Relaxed structures: R3c BiAlO3(11-20) on Pna21 CdP2(100)

2 cells of BiAlO3(11-20) on 3 of CdP2(100), with [1-10-1] along [010]; the film is strained by +2.2% and +0.1% in the plane and −0.8% along its normal. The learned potential PET-MAD placed the film on the substrate, for up to three pairs of terminations. DFT then relaxed up to 6 Å on each side of the interface, with the rest of the substrate held and the rest of the film rigid, and the same atoms of each slab alone.

The strained slab of R3c BiAlO3(11-20) alone (28 Al, 28 Bi and 84 O atoms), relaxed in r2SCAN+rVV10:
140
Lattice="0 5.4024 0 -15.5102 0 0 0 0 32" pbc="T T F"
O -11.731 4.728 6.843
O -11.614 1.92 6.877
O -8.008 5.203 6.934
O -3.992 2.266 7.111
O -14.511 4.079 7.199
Bi -13.432 0.505 7.512
Bi -10.17 0.594 7.786
Bi -6.319 0.788 7.859
Al -11.459 3.32 7.863
O -5.936 4.018 7.923
Bi -2.378 1.291 7.986
O -2.016 3.546 8.204
Al -4.166 3.673 8.214
Al -7.9 3.898 8.224
O -9.715 3.619 8.259
Al -0.243 3.799 8.361
O -3.972 0.015 8.988
O -12.059 0.083 9.233
O -7.564 2.393 9.231
O -15.267 2.385 9.313
O -11.921 2.764 9.539
O -7.66 5.149 9.536
O -0.005 5.066 9.565
O -4.151 2.736 9.718
O -2.076 1.351 10.312
O -9.851 1.314 10.499
Al -0.125 1.111 10.645
Al -11.875 1.138 10.705
Al -7.983 1.128 10.7
Al -4.068 1.132 10.68
Bi -10.104 3.538 10.74
Bi -13.899 3.574 10.721
Bi -6.172 3.555 10.762
Bi -2.237 3.599 10.836
O -5.921 1.258 10.969
O -13.718 1.306 11.063
O -7.972 2.714 11.859
O -0.288 2.732 11.875
O -3.78 5.168 11.917
O -11.556 5.185 11.973
O -11.559 2.491 12.113
O -7.973 0.027 12.227
O -0.255 0.047 12.219
O -3.729 2.448 12.166
O -13.709 3.99 13.179
O -5.954 3.99 13.179
Bi -13.967 0.887 13.38
Bi -10.089 0.886 13.38
Bi -6.212 0.887 13.38
Bi -2.334 0.886 13.38
Al -11.838 3.845 13.377
Al -7.961 3.845 13.382
Al -4.083 3.845 13.377
Al -0.206 3.845 13.382
O -9.831 3.992 13.58
O -2.076 3.992 13.58
O -11.844 0.009 14.551
O -4.089 0.009 14.551
O -15.441 2.473 14.63
O -7.686 2.473 14.63
O -15.442 5.175 14.782
O -7.687 5.175 14.782
O -11.843 2.709 14.863
O -4.088 2.709 14.863
O -9.831 1.289 15.835
O -2.076 1.289 15.835
Al -11.839 1.143 16.037
Al -7.961 1.144 16.032
Al -4.083 1.143 16.037
Al -0.206 1.144 16.032
Bi -13.967 3.588 16.035
Bi -10.09 3.588 16.035
Bi -6.212 3.588 16.035
Bi -2.335 3.588 16.035
O -13.708 1.291 16.235
O -5.953 1.291 16.235
O -7.967 2.71 17.207
O -0.212 2.71 17.207
O -11.563 5.174 17.285
O -3.808 5.174 17.285
O -11.564 2.474 17.438
O -3.809 2.474 17.438
O -7.965 0.008 17.519
O -0.21 0.008 17.519
O -13.709 3.99 18.49
O -5.954 3.99 18.49
Bi -13.967 0.887 18.691
Bi -10.089 0.886 18.691
Bi -6.212 0.887 18.691
Bi -2.334 0.886 18.691
Al -11.838 3.845 18.688
Al -7.961 3.845 18.693
Al -4.083 3.845 18.688
Al -0.206 3.845 18.693
O -9.831 3.992 18.891
O -2.076 3.992 18.891
O -11.844 0.009 19.863
O -4.089 0.009 19.863
O -15.392 2.429 19.874
O -7.636 2.429 19.874
O -15.44 5.155 20.131
O -7.685 5.155 20.131
O -11.856 2.702 20.195
O -4.101 2.702 20.195
O -9.826 1.261 21.139
O -2.071 1.261 21.139
Bi -13.95 3.589 21.247
Bi -6.195 3.589 21.247
Al -11.82 1.147 21.363
Al -7.96 1.116 21.376
Al -4.065 1.147 21.363
Al -0.205 1.116 21.376
Bi -10.08 3.588 21.387
Bi -2.325 3.588 21.387
O -13.697 1.344 21.622
O -5.942 1.344 21.622
O -8.013 2.739 22.317
O -0.258 2.739 22.317
O -11.587 5.175 22.544
O -3.832 5.175 22.544
O -11.515 2.472 22.859
O -3.76 2.472 22.859
O -7.817 0.022 22.981
O -0.062 0.022 22.981
O -13.759 3.596 23.801
O -6.004 3.596 23.801
Al -11.981 3.966 23.835
Al -4.226 3.966 23.835
Al -7.974 3.657 23.857
Al -0.219 3.657 23.857
Bi -14.023 1.241 24.08
Bi -6.268 1.241 24.08
O -9.715 4.057 24.104
O -1.96 4.057 24.104
Bi -10.187 0.735 24.266
Bi -2.432 0.735 24.266
O -7.896 2.219 24.959
O -0.141 2.219 24.959
O -11.871 5.167 25.149
O -4.116 5.167 25.149
